Relaxed point defects in Ti5NbC4 (C2/m)

Each is one defect in a periodic cell, named by the atoms that it adds and removes. Nearby atoms may have rearranged, and its site needn't be the most stable one. Unless it was free, the lattice is the bulk crystal's, which may come from another functional.

One interstitial C atom (C33Nb8Ti40, net moment 2 μB), relaxed in r2SCAN with the lattice free:
81
Lattice="-13.321 0 -0.0295 14.8765 -6.2019 -5.9362 -29.7529 0 11.8725" pbc="T T T"
C 3.67 -6.197 -5.475
Ti 5.678 -6.197 -4.859
C 7.829 -6.197 -4.522
Ti -3.433 -6.197 -3.87
Ti 3.238 -4.713 -3.915
C -1.355 -6.197 -3.555
C 5.322 -4.637 -3.505
Nb 0.783 -6.197 -2.991
Nb -5.86 -4.651 -2.993
C 2.934 -6.197 -2.412
C -3.725 -4.646 -2.428
C 2.933 -3.089 -2.418
Ti 5.029 -6.197 -2.072
Ti -1.643 -4.642 -2.12
Ti 5.002 -3.102 -2.103
C 0.386 -1.548 -1.463
C -6.235 -6.197 -1.44
C 0.423 -4.645 -1.445
C -6.245 -3.096 -1.441
Ti -4.151 -6.197 -1.073
Ti 2.503 -4.631 -1.078
Ti -4.16 -3.094 -1.075
Ti 2.456 -1.476 -1.04
Ti 0.007 -6.197 -0.019
Ti -6.648 -4.64 -0.012
Ti 0.005 -3.099 -0.018
Ti -6.661 -1.536 -0.012
Ti -9.133 -6.197 1.034
Ti -15.811 -4.636 1.009
Ti -9.129 -3.092 1.049
Ti -15.812 -1.539 1.021
C -7.063 -6.197 1.416
C -13.724 -4.644 1.379
C -7.064 -3.092 1.419
C -13.742 -1.547 1.384
Ti -11.638 -1.48 2.021
Ti -18.326 -6.197 2.059
Ti -11.662 -4.634 2.075
Ti -18.321 -3.094 2.063
C -16.244 -6.197 2.356
C -9.579 -4.644 2.39
C -16.232 -3.095 2.372
C -9.555 -1.555 2.431
Nb -14.106 -6.197 2.916
Nb -20.755 -4.644 2.941
Nb -14.078 -3.093 2.938
Nb -20.737 -1.542 2.943
C -11.957 -6.197 3.48
C -18.612 -4.647 3.505
C -11.943 -3.104 3.518
C -18.602 -1.547 3.509
Ti -9.864 -6.197 3.824
Ti -16.528 -4.65 3.805
Ti -9.875 -3.09 3.834
Ti -16.519 -1.551 3.816
C -21.126 -6.197 4.486
C -14.49 -4.645 4.473
C -21.122 -3.097 4.496
C -14.453 -1.548 4.491
Ti -19.048 -6.197 4.854
Ti -12.42 -4.716 4.897
Ti -19.036 -3.099 4.861
Ti -12.373 -1.562 4.858
Ti -28.104 -6.197 5.908
Ti -21.537 -4.656 5.924
Ti -14.871 -3.094 5.918
Ti -21.524 -1.553 5.924
Ti -30.687 -1.556 6.945
Ti -30.689 -4.653 6.958
Ti -24.006 -3.1 6.986
C -28.618 -4.645 7.32
C -28.601 -1.548 7.316
C -21.94 -3.101 7.355
Ti -33.197 -3.098 7.999
Ti -26.538 -1.559 8.011
C -31.109 -3.098 8.308
C -24.455 -1.549 8.326
Nb -28.954 -3.099 8.874
Nb -35.632 -1.548 8.878
C -33.488 -1.546 9.441
Ti -31.405 -1.543 9.741
